Relaxed surfaces of Fe2GeO4 (Fd-3m)

Miller indices refer to the conventional cell with roughly a = 8.4 Å. A slab's termination, or an adsorbate's site, needn't be the most stable one. Unless it was free, the lattice is the bulk crystal's, which may come from another functional.

A (100) slab with OH added as an adsorbate (16 Fe, 8 Ge, 1 H and 33 O atoms, net moment 1 μB), relaxed in r2SCAN+U with the first 15 atoms held:
58
Lattice="0.0124 8.4116 0 -8.4257 0 0 0 0 22.6087" pbc="T T F"
Ge -5.271 1.051 5.719
O -4.305 0.092 6.887
Fe -2.13 0.116 6.931
Fe -8.413 1.991 6.931
O -6.237 2.013 6.884
Fe -6.204 4.189 6.932
Fe -4.326 6.329 6.934
O -2.136 2.116 6.986
O -4.201 4.183 6.986
O -6.328 6.339 6.986
O -8.397 8.401 6.987
O -8.161 3.945 7.074
O -2.369 6.573 7.075
Ge -3.129 3.189 7.948
Ge -7.402 7.33 7.949
Fe -4.24 0.03 8.939
Fe -6.299 2.085 8.935
Fe -8.387 4.154 8.922
Fe -2.151 6.354 8.921
O -2.046 4.267 8.977
O -0.056 6.25 8.976
O -0.019 2.101 9.11
O -4.142 2.184 9.067
O -6.327 4.224 9.097
O -4.21 6.299 9.095
O -6.396 8.339 9.072
O -2.077 8.409 9.111
Ge -1.056 1.049 10.087
Ge -5.266 5.26 10.055
O -2.12 2.11 11.016
O -8.349 4.133 11.044
O -4.232 4.205 11.019
O -6.308 6.318 11.013
O -2.182 6.366 11.02
O -8.425 0.017 11.059
O -4.291 0.064 11.119
O -6.255 2.047 11.124
Fe -0.022 6.295 11.146
Fe -4.164 2.153 11.194
Fe -2.08 4.229 11.185
Fe -6.379 8.374 11.176
Ge -7.338 3.118 12.148
Ge -3.179 7.398 12.131
O -3.95 2.389 13.045
O -6.585 8.159 13.038
O -2.075 8.41 13.017
O -8.416 2.069 13.055
O -6.366 4.198 13.128
O -4.179 6.338 13.109
Fe -2.003 2.118 13.211
Fe -4.179 4.34 13.183
O -1.985 4.317 13.236
Fe -6.332 6.198 13.173
O -0.109 6.323 13.191
Fe -0.077 0.006 13.402
Ge -1.032 5.32 14.396
O -0.343 0.113 15.231
H -8.039 0.453 15.757

A (100) slab with OH added as an adsorbate (16 Fe, 8 Ge, 1 H and 33 O atoms, net moment 1 μB), relaxed in r2SCAN+U with the first 15 atoms held:
58
Lattice="0.0124 8.4116 0 -8.4257 0 0 0 0 22.6087" pbc="T T F"
Ge -5.271 1.051 5.719
O -4.305 0.092 6.887
Fe -2.13 0.116 6.931
Fe -8.413 1.991 6.931
O -6.237 2.013 6.884
Fe -6.204 4.189 6.932
Fe -4.326 6.329 6.934
O -2.136 2.116 6.986
O -4.201 4.183 6.986
O -6.328 6.339 6.986
O -8.397 8.401 6.987
O -8.161 3.945 7.074
O -2.369 6.573 7.075
Ge -3.129 3.189 7.948
Ge -7.402 7.33 7.949
Fe -4.235 0.036 8.938
Fe -6.296 2.093 8.937
Fe -8.384 4.152 8.924
Fe -2.151 6.351 8.922
O -2.045 4.267 8.976
O -0.055 6.256 8.98
O -0.015 2.09 9.109
O -4.141 2.182 9.065
O -6.321 4.23 9.094
O -4.207 6.307 9.093
O -6.405 8.343 9.078
O -2.071 8.408 9.113
Ge -1.064 1.059 10.088
Ge -5.26 5.265 10.055
O -2.123 2.112 11.018
O -8.345 4.129 11.014
O -4.225 4.21 11.016
O -6.294 6.328 11.012
O -2.186 6.375 11.021
O -0.019 0.027 11.1
O -4.285 0.069 11.126
O -6.257 2.049 11.121
Fe -0.016 6.272 11.145
Fe -4.168 2.164 11.201
Fe -2.078 4.235 11.194
Fe -6.353 8.375 11.157
Ge -7.333 3.141 12.149
Ge -3.177 7.397 12.139
O -2.078 0 13.033
O -3.949 2.378 13.045
O -6.649 8.168 13.011
O -8.417 2.16 13.094
O -6.325 4.207 13.103
O -4.197 6.359 13.113
Fe -1.99 2.142 13.212
Fe -4.186 4.345 13.188
O -2.035 4.324 13.238
Fe -6.353 6.206 13.19
O -0.07 6.177 13.152
Fe -0.095 8.395 13.179
Ge -1.03 5.299 14.391
O -0.108 8.375 14.998
H -8.004 0.705 15.294

A (100) slab with OH added as an adsorbate (16 Fe, 8 Ge, 1 H and 33 O atoms, net moment 1 μB), relaxed in r2SCAN+U with the first 15 atoms held:
58
Lattice="0.0124 8.4116 0 -8.4257 0 0 0 0 22.6087" pbc="T T F"
Ge -5.271 1.051 5.719
O -4.305 0.092 6.887
Fe -2.13 0.116 6.931
Fe -8.413 1.991 6.931
O -6.237 2.013 6.884
Fe -6.204 4.189 6.932
Fe -4.326 6.329 6.934
O -2.136 2.116 6.986
O -4.201 4.183 6.986
O -6.328 6.339 6.986
O -8.397 8.401 6.987
O -8.161 3.945 7.074
O -2.369 6.573 7.075
Ge -3.129 3.189 7.948
Ge -7.402 7.33 7.949
Fe -4.238 0.03 8.941
Fe -6.296 2.085 8.935
Fe -8.385 4.156 8.922
Fe -2.149 6.355 8.921
O -2.045 4.266 8.977
O -0.055 6.25 8.977
O -0.016 2.104 9.11
O -4.14 2.184 9.068
O -6.326 4.224 9.098
O -4.208 6.3 9.097
O -6.395 8.34 9.071
O -2.076 8.409 9.11
Ge -1.053 1.049 10.084
Ge -5.265 5.262 10.055
O -2.117 2.107 11.016
O -8.348 4.135 11.044
O -4.231 4.207 11.019
O -6.307 6.32 11.013
O -2.178 6.373 11.023
O -8.424 0.02 11.062
O -4.284 0.067 11.123
O -6.253 2.048 11.124
Fe -0.022 6.296 11.149
Fe -4.162 2.154 11.193
Fe -2.079 4.231 11.182
Fe -6.377 8.376 11.173
Ge -7.335 3.119 12.148
Ge -3.173 7.402 12.138
O -3.948 2.391 13.044
O -6.581 8.159 13.033
O -2.068 8.409 13.034
O -8.412 2.07 13.057
O -6.365 4.198 13.131
O -4.176 6.338 13.109
Fe -2.001 2.122 13.206
Fe -4.178 4.341 13.183
O -1.981 4.319 13.233
Fe -6.328 6.198 13.173
O -0.103 6.324 13.197
Fe -0.068 0.004 13.408
Ge -1.033 5.32 14.397
O -0.272 0.138 15.24
H -7.973 0.563 15.707

A (100) slab with O added as an adsorbate (16 Fe, 8 Ge and 33 O atoms), relaxed in r2SCAN+U with the first 15 atoms held:
57
Lattice="0.0124 8.4116 0 -8.4257 0 0 0 0 22.6087" pbc="T T F"
Ge -5.271 1.051 5.719
O -4.305 0.092 6.887
Fe -2.13 0.116 6.931
Fe -8.413 1.991 6.931
O -6.237 2.013 6.884
Fe -6.204 4.189 6.932
Fe -4.326 6.329 6.934
O -2.136 2.116 6.986
O -4.201 4.183 6.986
O -6.328 6.339 6.986
O -8.397 8.401 6.987
O -8.161 3.945 7.074
O -2.369 6.573 7.075
Ge -3.129 3.189 7.948
Ge -7.402 7.33 7.949
Fe -4.237 0.031 8.941
Fe -6.297 2.087 8.935
Fe -8.386 4.154 8.923
Fe -2.15 6.355 8.921
O -2.046 4.267 8.977
O -0.055 6.25 8.978
O -0.016 2.103 9.111
O -4.141 2.184 9.067
O -6.326 4.226 9.097
O -4.208 6.301 9.097
O -6.395 8.34 9.072
O -2.076 8.409 9.108
Ge -1.053 1.048 10.085
Ge -5.265 5.263 10.056
O -2.118 2.105 11.014
O -8.347 4.138 11.044
O -4.232 4.207 11.02
O -6.307 6.32 11.016
O -2.178 6.374 11.022
O 0.001 0.015 11.06
O -4.287 0.066 11.123
O -6.253 2.05 11.121
Fe -0.021 6.297 11.148
Fe -4.163 2.154 11.191
Fe -2.078 4.232 11.183
Fe -6.379 8.375 11.171
Ge -7.332 3.122 12.147
Ge -3.174 7.402 12.136
O -2.084 0 13.031
O -8.411 2.067 13.044
O -3.942 2.392 13.041
O -6.588 8.163 13.034
O -6.361 4.198 13.129
O -4.175 6.336 13.106
Fe -1.995 2.124 13.204
Fe -4.179 4.34 13.186
O -1.979 4.316 13.237
Fe -6.326 6.199 13.179
O -0.104 6.328 13.193
Fe -0.059 0.011 13.415
Ge -1.032 5.321 14.398
O -0.309 0.116 15.218

A (100) slab with O added as an adsorbate (16 Fe, 8 Ge and 33 O atoms, net moment 2 μB), relaxed in r2SCAN+U with the first 15 atoms held:
57
Lattice="0.0124 8.4116 0 -8.4257 0 0 0 0 22.6087" pbc="T T F"
Ge -5.271 1.051 5.719
O -4.305 0.092 6.887
Fe -2.13 0.116 6.931
Fe -8.413 1.991 6.931
O -6.237 2.013 6.884
Fe -6.204 4.189 6.932
Fe -4.326 6.329 6.934
O -2.136 2.116 6.986
O -4.201 4.183 6.986
O -6.328 6.339 6.986
O -8.397 8.401 6.987
O -8.161 3.945 7.074
O -2.369 6.573 7.075
Ge -3.129 3.189 7.948
Ge -7.402 7.33 7.949
Fe -4.236 0.035 8.939
Fe -6.296 2.089 8.936
Fe -8.387 4.144 8.926
Fe -2.155 6.351 8.92
O -2.044 4.265 8.977
O -0.055 6.247 8.971
O -0.016 2.095 9.114
O -4.142 2.186 9.068
O -6.327 4.226 9.1
O -4.211 6.302 9.094
O -6.398 8.341 9.07
O -2.074 8.408 9.115
Ge -1.061 1.054 10.095
Ge -5.262 5.26 10.057
O -2.122 2.119 11.014
O -4.225 4.212 11.024
O -6.3 6.321 11.013
O -2.187 6.367 11.013
O -0.008 0.014 11.074
O -4.29 0.073 11.124
O -6.241 2.053 11.122
O -8.348 4.12 11.057
Fe -0.015 6.282 11.105
Fe -4.156 2.164 11.203
Fe -2.07 4.234 11.203
Fe -6.363 8.379 11.162
Ge -3.171 7.407 12.128
Ge -7.335 3.096 12.163
O -2.089 0.021 13.008
O -8.413 2.003 13.022
O -6.638 8.177 13.006
O -3.926 2.415 13.05
O -6.385 4.21 13.129
O -4.187 6.355 13.106
O -0.132 6.436 13.125
Fe -1.977 2.127 13.225
Fe -4.178 4.356 13.192
Fe -6.345 6.215 13.177
O -1.95 4.369 13.257
Fe -0.06 8.379 13.253
Ge -1.157 5.551 14.378
O -0.16 0.009 14.859

A (100) slab with O added as an adsorbate (16 Fe, 8 Ge and 33 O atoms), relaxed in r2SCAN+U with the first 15 atoms held:
57
Lattice="0.0124 8.4116 0 -8.4257 0 0 0 0 22.6087" pbc="T T F"
Ge -5.271 1.051 5.719
O -4.305 0.092 6.887
Fe -2.13 0.116 6.931
Fe -8.413 1.991 6.931
O -6.237 2.013 6.884
Fe -6.204 4.189 6.932
Fe -4.326 6.329 6.934
O -2.136 2.116 6.986
O -4.201 4.183 6.986
O -6.328 6.339 6.986
O -8.397 8.401 6.987
O -8.161 3.945 7.074
O -2.369 6.573 7.075
Ge -3.129 3.189 7.948
Ge -7.402 7.33 7.949
Fe -4.235 0.035 8.941
Fe -6.297 2.089 8.936
Fe -8.387 4.149 8.923
Fe -2.153 6.352 8.921
O -2.045 4.267 8.975
O -0.055 6.252 8.975
O -0.015 2.092 9.116
O -4.142 2.183 9.065
O -6.324 4.227 9.097
O -4.209 6.305 9.093
O -6.403 8.341 9.077
O -2.068 8.407 9.117
Ge -1.058 1.053 10.099
Ge -5.262 5.263 10.055
O -2.126 2.115 11.014
O -8.347 4.131 11.028
O -4.227 4.21 11.018
O -6.299 6.326 11.012
O -2.185 6.372 11.018
O -0.01 0.027 11.108
O -4.286 0.068 11.126
O -6.25 2.048 11.121
Fe -0.015 6.284 11.124
Fe -4.164 2.162 11.197
Fe -2.077 4.236 11.193
Fe -6.361 8.375 11.168
Ge -7.335 3.126 12.144
Ge -3.172 7.401 12.137
O -2.082 0.008 13.03
O 0 2.09 13.036
O -3.946 2.394 13.044
O -6.606 8.164 13.024
O -6.357 4.207 13.113
O -4.183 6.347 13.108
O -0.101 6.289 13.137
Fe -1.997 2.139 13.212
Fe -4.182 4.346 13.19
O -1.995 4.331 13.244
Fe -6.339 6.203 13.183
Fe -0.062 8.41 13.312
Ge -1.049 5.37 14.384
O -0.116 0.003 14.941

A (100) slab with O2H added as an adsorbate (16 Fe, 8 Ge, 1 H and 34 O atoms, net moment 1 μB), relaxed in r2SCAN+U with the first 15 atoms held:
59
Lattice="0.0124 8.4116 0 -8.4257 0 0 0 0 22.6087" pbc="T T F"
Ge -5.271 1.051 5.719
O -4.305 0.092 6.887
Fe -2.13 0.116 6.931
Fe -8.413 1.991 6.931
O -6.237 2.013 6.884
Fe -6.204 4.189 6.932
Fe -4.326 6.329 6.934
O -2.136 2.116 6.986
O -4.201 4.183 6.986
O -6.328 6.339 6.986
O -8.397 8.401 6.987
O -8.161 3.945 7.074
O -2.369 6.573 7.075
Ge -3.129 3.189 7.948
Ge -7.402 7.33 7.949
Fe -4.245 0.014 8.939
Fe -6.31 2.072 8.939
Fe -8.376 4.166 8.923
Fe -2.146 6.369 8.924
O -2.049 4.263 8.978
O -0.058 6.251 8.978
O -2.1 0.016 9.109
O -0.034 2.111 9.109
O -4.129 2.178 9.076
O -6.321 4.213 9.092
O -4.208 6.287 9.097
O -6.39 8.338 9.066
Ge -1.054 1.052 10.088
Ge -5.269 5.253 10.059
O -8.417 0.003 11.02
O -8.342 4.137 11.028
O -4.239 4.193 11.021
O -6.305 6.31 11.017
O -2.181 6.392 11.019
O -4.288 0.053 11.119
O -6.269 2.041 11.132
O -2.097 2.078 11.103
Fe -2.095 4.245 11.128
Fe -4.195 2.151 11.16
Fe -0.024 6.283 11.187
Fe -6.36 8.357 11.202
Ge -7.355 3.124 12.162
Ge -3.193 7.385 12.151
O -3.927 2.334 13.009
O -6.574 8.142 13.048
O -0.017 2.126 13.106
O -6.33 4.168 13.126
O -1.995 4.301 13.131
O -4.18 6.306 13.115
O -2.109 8.392 13.075
Fe -2.026 2.128 13.194
Fe -4.143 4.299 13.232
Fe -6.33 6.177 13.186
O -0.073 6.211 13.226
Fe -0.109 8.389 13.202
Ge -1.058 5.217 14.373
O -2.145 2.205 15.049
H -3.953 2.406 15.472
O -3.205 3.026 15.493

A (100) slab with O2H added as an adsorbate (16 Fe, 8 Ge, 1 H and 34 O atoms, net moment 1 μB), relaxed in r2SCAN+U with the first 15 atoms held:
59
Lattice="0.0124 8.4116 0 -8.4257 0 0 0 0 22.6087" pbc="T T F"
Ge -5.271 1.051 5.719
O -4.305 0.092 6.887
Fe -2.13 0.116 6.931
Fe -8.413 1.991 6.931
O -6.237 2.013 6.884
Fe -6.204 4.189 6.932
Fe -4.326 6.329 6.934
O -2.136 2.116 6.986
O -4.201 4.183 6.986
O -6.328 6.339 6.986
O -8.397 8.401 6.987
O -8.161 3.945 7.074
O -2.369 6.573 7.075
Ge -3.129 3.189 7.948
Ge -7.402 7.33 7.949
Fe -4.245 0.014 8.939
Fe -6.315 2.073 8.939
Fe -8.375 4.161 8.925
Fe -2.146 6.368 8.925
O -2.05 4.269 8.976
O -0.059 6.25 8.979
O -2.099 0.007 9.106
O -0.032 2.109 9.103
O -4.141 2.177 9.063
O -6.321 4.217 9.094
O -4.203 6.288 9.1
O -6.389 8.335 9.07
Ge -1.062 1.057 10.083
Ge -5.264 5.252 10.063
O -8.424 0.005 11.02
O -8.344 4.128 11.035
O -4.239 4.2 11.032
O -6.303 6.307 11.022
O -4.285 0.048 11.127
O -6.279 2.032 11.13
O -2.116 2.087 11.06
Fe -4.177 2.16 11.138
Fe -2.097 4.235 11.128
O -2.178 6.407 11.053
Fe -0.023 6.278 11.178
Fe -6.357 8.359 11.2
Ge -7.363 3.105 12.168
Ge -3.194 7.401 12.174
O -3.966 2.317 12.979
O -6.572 8.117 13.05
O -2.127 0.049 13.102
O -0.049 2.1 13.095
O -1.975 4.202 13.14
O -4.152 6.307 13.149
O -6.359 4.158 13.15
Fe -6.322 6.158 13.182
O -0.109 6.2 13.222
Fe -0.097 8.362 13.188
Fe -4.145 4.281 13.312
Fe -2.077 2.104 13.353
Ge -1.015 5.142 14.374
O -2.325 2.429 15.235
O -3.462 3.322 15.414
H -4.154 2.681 15.628

A (100) slab with O2H added as an adsorbate (16 Fe, 8 Ge, 1 H and 34 O atoms, net moment 1 μB), relaxed in r2SCAN+U with the first 15 atoms held:
59
Lattice="0.0124 8.4116 0 -8.4257 0 0 0 0 22.6087" pbc="T T F"
Ge -5.271 1.051 5.719
O -4.305 0.092 6.887
Fe -2.13 0.116 6.931
Fe -8.413 1.991 6.931
O -6.237 2.013 6.884
Fe -6.204 4.189 6.932
Fe -4.326 6.329 6.934
O -2.136 2.116 6.986
O -4.201 4.183 6.986
O -6.328 6.339 6.986
O -8.397 8.401 6.987
O -8.161 3.945 7.074
O -2.369 6.573 7.075
Ge -3.129 3.189 7.948
Ge -7.402 7.33 7.949
Fe -4.24 0.034 8.938
Fe -6.293 2.086 8.937
Fe -8.385 4.153 8.922
Fe -2.15 6.351 8.92
O -2.045 4.266 8.975
O -0.056 6.256 8.978
O -0.016 2.091 9.116
O -4.137 2.181 9.067
O -6.321 4.228 9.093
O -4.207 6.304 9.094
O -6.407 8.34 9.082
O -2.073 8.408 9.117
Ge -1.067 1.061 10.094
Ge -5.26 5.261 10.055
O -2.125 2.11 11.03
O -8.342 4.144 11.007
O -4.225 4.206 11.018
O -6.295 6.327 11.012
O -2.187 6.365 11.019
O -0.026 0.017 11.106
O -4.285 0.061 11.125
O -6.241 2.05 11.112
Fe -0.012 6.273 11.142
Fe -4.152 2.158 11.206
Fe -2.076 4.223 11.19
Fe -6.346 8.375 11.182
Ge -7.324 3.143 12.125
Ge -3.194 7.374 12.13
O -8.42 2.136 13.014
O -6.641 8.174 13.027
O -3.947 2.376 13.057
O -6.344 4.215 13.099
O -4.209 6.341 13.114
O -2.112 8.372 13.075
Fe -0.146 0.048 13.163
Fe -4.197 4.333 13.188
O -2.026 4.318 13.232
Fe -6.367 6.215 13.182
O -0.098 6.236 13.163
Fe -1.993 2.126 13.295
Ge -1.055 5.315 14.377
O -0.22 0.151 15.001
O -1.238 1.098 15.351
H -1.998 0.506 15.478

A (100) slab with O2H added as an adsorbate (16 Fe, 8 Ge, 1 H and 34 O atoms, net moment 1 μB), relaxed in r2SCAN+U with the first 15 atoms held:
59
Lattice="0.0124 8.4116 0 -8.4257 0 0 0 0 22.6087" pbc="T T F"
Ge -5.271 1.051 5.719
O -4.305 0.092 6.887
Fe -2.13 0.116 6.931
Fe -8.413 1.991 6.931
O -6.237 2.013 6.884
Fe -6.204 4.189 6.932
Fe -4.326 6.329 6.934
O -2.136 2.116 6.986
O -4.201 4.183 6.986
O -6.328 6.339 6.986
O -8.397 8.401 6.987
O -8.161 3.945 7.074
O -2.369 6.573 7.075
Ge -3.129 3.189 7.948
Ge -7.402 7.33 7.949
Fe -4.236 0.032 8.937
Fe -6.294 2.086 8.934
Fe -8.388 4.156 8.922
Fe -2.147 6.354 8.92
O -2.046 4.267 8.977
O -0.054 6.252 8.977
O -0.017 2.102 9.117
O -4.138 2.183 9.067
O -6.326 4.225 9.097
O -4.207 6.3 9.097
O -6.397 8.338 9.074
O -2.073 8.409 9.119
Ge -1.061 1.059 10.097
Ge -5.264 5.26 10.053
O -2.121 2.115 11.031
O -8.347 4.149 11.037
O -4.23 4.208 11.021
O -6.309 6.32 11.009
O -2.178 6.362 11.021
O -0.004 0.017 11.071
O -4.29 0.061 11.115
O -6.245 2.048 11.113
Fe -4.146 2.153 11.201
Fe -2.077 4.221 11.189
Fe -0.024 6.291 11.151
Fe -6.368 8.379 11.167
Ge -7.332 3.122 12.13
Ge -3.185 7.386 12.123
O -8.419 2.065 12.999
O -6.588 8.156 13.032
O -2.094 8.388 13.03
O -3.961 2.393 13.054
O -6.373 4.2 13.122
O -4.19 6.332 13.105
Fe -4.186 4.337 13.184
O -1.981 4.328 13.236
Fe -6.336 6.192 13.163
O -0.104 6.355 13.223
Fe -0.072 0.044 13.331
Fe -2.019 2.103 13.323
Ge -1.071 5.351 14.4
O -0.377 0.339 15.202
O -1.352 1.409 15.361
H -2.066 0.928 15.803

A (100) slab with O2H added as an adsorbate (16 Fe, 8 Ge, 1 H and 34 O atoms, net moment 1 μB), relaxed in r2SCAN+U with the first 15 atoms held:
59
Lattice="0.0124 8.4116 0 -8.4257 0 0 0 0 22.6087" pbc="T T F"
Ge -5.271 1.051 5.719
O -4.305 0.092 6.887
Fe -2.13 0.116 6.931
Fe -8.413 1.991 6.931
O -6.237 2.013 6.884
Fe -6.204 4.189 6.932
Fe -4.326 6.329 6.934
O -2.136 2.116 6.986
O -4.201 4.183 6.986
O -6.328 6.339 6.986
O -8.397 8.401 6.987
O -8.161 3.945 7.074
O -2.369 6.573 7.075
Ge -3.129 3.189 7.948
Ge -7.402 7.33 7.949
Fe -6.301 2.089 8.943
Fe -8.387 4.159 8.917
Fe -2.148 6.353 8.916
Fe -4.238 0.039 8.953
O -2.043 4.271 8.953
O -0.059 6.249 8.971
O -0.025 2.097 9.114
O -4.136 2.182 9.053
O -6.327 4.229 9.116
O -4.211 6.308 9.091
O -6.403 8.336 9.084
O -2.07 8.41 9.141
Ge -1.033 1.04 10.113
Ge -5.265 5.276 10.067
O -8.395 4.145 11.049
O -6.338 6.312 11.029
O -2.161 6.346 11.046
O -6.348 2.027 11.12
O -2.035 2.104 11.107
Fe -2.109 4.218 11.137
O -4.2 4.289 11.051
O -8.407 8.401 11.102
O -4.306 8.364 11.129
Fe -4.199 2.132 11.155
Fe -0.034 6.273 11.162
Fe -6.347 8.384 11.189
Ge -7.376 3.11 12.132
Ge -3.197 7.356 12.13
O -2.111 0.034 12.968
O -0.027 2.046 13.035
O -6.396 4.178 13.124
O -6.594 8.123 13.075
Fe -2.059 2.081 13.172
O -3.905 2.361 13.155
Fe -4.185 4.295 13.189
Fe -6.328 6.166 13.177
O -4.135 6.301 13.182
Fe -0.065 0.006 13.337
O -1.919 4.157 13.278
O -0.157 6.33 13.262
Ge -1.043 5.248 14.425
O -0.534 0.38 15.178
O -1.568 1.405 15.19
H -2.331 0.888 15.49

A (100) slab (16 Fe, 8 Ge and 32 O atoms), relaxed in r2SCAN+U with the first 15 atoms held:
56
Lattice="0.0124 8.4116 0 -8.4257 0 0 0 0 22.6087" pbc="T T F"
Ge -5.271 1.051 5.719
O -4.305 0.092 6.887
Fe -2.13 0.116 6.931
Fe -8.413 1.991 6.931
O -6.237 2.013 6.884
Fe -6.204 4.189 6.932
Fe -4.326 6.329 6.934
O -2.136 2.116 6.986
O -4.201 4.183 6.986
O -6.328 6.339 6.986
O -8.397 8.401 6.987
O -8.161 3.945 7.074
O -2.369 6.573 7.075
Ge -3.129 3.189 7.948
Ge -7.402 7.33 7.949
Fe -6.309 2.082 8.948
Fe -8.385 4.166 8.917
Fe -2.153 6.355 8.92
Fe -4.247 0.031 8.959
O -4.144 2.179 9.047
O -2.045 4.275 8.958
O -0.062 6.25 8.978
O -0.024 2.105 9.09
O -6.331 4.225 9.121
O -4.211 6.305 9.092
O -6.396 8.335 9.081
O -2.083 8.407 9.113
Ge -1.022 1.025 10.06
Ge -5.267 5.276 10.07
O -4.197 4.284 11.045
O -6.328 6.306 11.037
O -8.41 8.391 11.039
O -6.391 2.02 11.146
Fe -4.239 2.133 11.129
O -2.037 2.08 11.06
O -8.419 4.127 11.063
Fe -2.122 4.237 11.138
O -2.172 6.382 11.081
Fe -0.035 6.268 11.18
Fe -6.339 8.372 11.219
O -4.288 8.369 11.157
Ge -7.407 3.1 12.176
Ge -3.202 7.368 12.193
Fe -2.072 2.072 13.031
O -2.128 0.044 13.112
O -3.913 2.332 13.115
O -6.386 4.159 13.137
O -6.58 8.104 13.078
O -0.073 2.101 13.153
Fe -4.199 4.274 13.19
Fe -6.329 6.156 13.191
O -4.136 6.286 13.212
Fe -0.091 8.346 13.208
O -1.978 4.126 13.27
O -0.137 6.187 13.253
Ge -1.007 5.136 14.414

A (100) slab with O added as an adsorbate (16 Fe, 8 Ge and 33 O atoms), relaxed in r2SCAN+U with the first 15 atoms held:
57
Lattice="0.0124 8.4116 0 -8.4257 0 0 0 0 22.6087" pbc="T T F"
Ge -5.271 1.051 5.719
O -4.305 0.092 6.887
Fe -2.13 0.116 6.931
Fe -8.413 1.991 6.931
O -6.237 2.013 6.884
Fe -6.204 4.189 6.932
Fe -4.326 6.329 6.934
O -2.136 2.116 6.986
O -4.201 4.183 6.986
O -6.328 6.339 6.986
O -8.397 8.401 6.987
O -8.161 3.945 7.074
O -2.369 6.573 7.075
Ge -3.129 3.189 7.948
Ge -7.402 7.33 7.949
Fe -6.302 2.091 8.943
Fe -8.367 4.182 8.906
O -2.001 4.279 8.908
Fe -2.231 6.327 8.926
Fe -4.255 8.38 8.938
O -0.073 6.259 8.958
O -6.4 8.377 9.046
O -4.138 2.144 9.05
O -0.02 2.125 9.09
O -2.096 8.4 9.098
O -6.318 4.203 9.154
O -4.26 6.253 9.183
Ge -1.043 1.045 10.02
Ge -5.294 5.166 10.251
O -3.903 4.154 10.826
O -0.001 0.03 11.003
O -2.103 2.064 11.016
O -6.36 6.471 10.954
O -4.278 0.102 11.134
Fe -4.229 2.182 11.12
O -8.386 4.163 11.055
Fe -1.952 4.256 11.143
O -2.2 6.437 11.085
Fe -0.09 6.353 11.062
Fe -6.376 0.037 11.195
O -6.27 2.038 11.195
O -5.897 4.414 12.05
Ge -3.208 7.456 12.172
Ge -7.337 3.275 12.283
O -0.017 2.018 12.975
Fe -1.966 2.124 13.004
O -3.878 2.415 12.992
Fe -3.93 4.385 13.03
Fe -6.448 6.088 13.003
O -2.151 0.092 13.119
O -4.25 6.338 13.059
O -0.059 6.317 13.11
O -6.519 8.037 13.065
Fe -0.07 8.364 13.179
O -1.837 4.085 13.315
O -7.382 4.25 13.879
Ge -0.591 5.025 14.424

A (100) slab with O added as an adsorbate (16 Fe, 8 Ge and 33 O atoms, net moment 2 μB), relaxed in r2SCAN+U with the first 15 atoms held:
57
Lattice="0.0124 8.4116 0 -8.4257 0 0 0 0 22.6087" pbc="T T F"
Ge -5.271 1.051 5.719
O -4.305 0.092 6.887
Fe -2.13 0.116 6.931
Fe -8.413 1.991 6.931
O -6.237 2.013 6.884
Fe -6.204 4.189 6.932
Fe -4.326 6.329 6.934
O -2.136 2.116 6.986
O -4.201 4.183 6.986
O -6.328 6.339 6.986
O -8.397 8.401 6.987
O -8.161 3.945 7.074
O -2.369 6.573 7.075
Ge -3.129 3.189 7.948
Ge -7.402 7.33 7.949
Fe -8.372 4.17 8.91
O -2.002 4.273 8.914
O -0.068 6.25 8.944
Fe -2.228 6.315 8.921
Fe -4.235 8.403 8.933
Fe -6.288 2.109 8.953
O -4.134 2.147 9.051
O -0.012 2.114 9.091
O -6.319 4.223 9.149
O -6.397 8.376 9.053
O -2.08 8.393 9.097
O -4.259 6.275 9.194
Ge -1.08 1.081 10.027
Ge -5.294 5.175 10.248
O -3.914 4.173 10.828
O -0.002 0.052 11.018
O -2.103 2.078 11.035
Fe -0.08 6.32 11.036
O -6.378 6.482 10.962
Fe -6.306 0.065 11.138
O -4.244 0.102 11.141
O -8.365 4.149 11.056
O -2.159 6.426 11.072
O -6.253 2.051 11.182
Fe -4.161 2.199 11.174
Fe -1.956 4.237 11.182
O -5.899 4.435 12.073
Ge -3.17 7.444 12.167
Ge -7.327 3.291 12.296
Fe -0.059 0.039 13.007
O -8.379 1.982 13.039
O -3.925 2.454 13.038
Fe -3.938 4.409 13.044
Fe -6.435 6.114 13.005
O -4.278 6.374 13.038
O -6.549 8.111 13.024
O -2.07 0.006 13.122
O -0.029 6.483 13.132
Fe -1.979 2.172 13.209
O -1.841 4.282 13.292
O -7.449 4.337 13.848
Ge -0.647 5.145 14.425

A (100) slab with O added as an adsorbate (16 Fe, 8 Ge and 33 O atoms), relaxed in r2SCAN+U with the first 15 atoms held:
57
Lattice="0.0124 8.4116 0 -8.4257 0 0 0 0 22.6087" pbc="T T F"
Ge -5.271 1.051 5.719
O -4.305 0.092 6.887
Fe -2.13 0.116 6.931
Fe -8.413 1.991 6.931
O -6.237 2.013 6.884
Fe -6.204 4.189 6.932
Fe -4.326 6.329 6.934
O -2.136 2.116 6.986
O -4.201 4.183 6.986
O -6.328 6.339 6.986
O -8.397 8.401 6.987
O -8.161 3.945 7.074
O -2.369 6.573 7.075
Ge -3.129 3.189 7.948
Ge -7.402 7.33 7.949
Fe -4.238 0.016 8.94
Fe -6.31 2.1 8.938
Fe -8.403 4.18 8.893
Fe -2.154 6.363 8.93
O -2.034 4.275 8.976
O -0.067 6.24 8.981
O -2.077 0.013 9.119
O -4.11 2.182 9.051
O -0.052 2.168 9.135
O -6.383 4.263 9.133
O -4.217 6.274 9.119
O -6.39 8.302 9.05
Ge -1.087 1.112 10.094
Ge -5.323 5.293 10.093
O -6.1 1.88 10.917
O -4.219 0.005 11.105
O -0.037 0.053 11.064
Fe -4.242 2.115 11.14
O -2.14 2.145 11.061
O -4.261 4.235 11.058
O -6.347 6.347 11.065
O -2.147 6.351 11.058
Fe -6.337 0.04 11.152
Fe -2.049 4.23 11.217
Fe -0.011 6.257 11.214
O -8.417 4.203 11.56
Ge -3.167 7.378 12.162
O -4.07 2.405 13.024
O -6.617 8.274 13.038
O -2.135 0.031 13.083
Fe -0.12 0.047 13.075
Fe -4.257 4.321 13.068
O -4.237 6.332 13.075
Ge -7.842 3.627 13.165
O -0.13 1.986 13.303
Fe -2.142 2.18 13.289
O -6.196 4.333 13.303
O -2.316 4.379 13.313
Fe -6.388 6.347 13.281
O -0.166 6.52 13.303
Ge -1.325 5.535 14.566
O -0.039 4.255 14.676
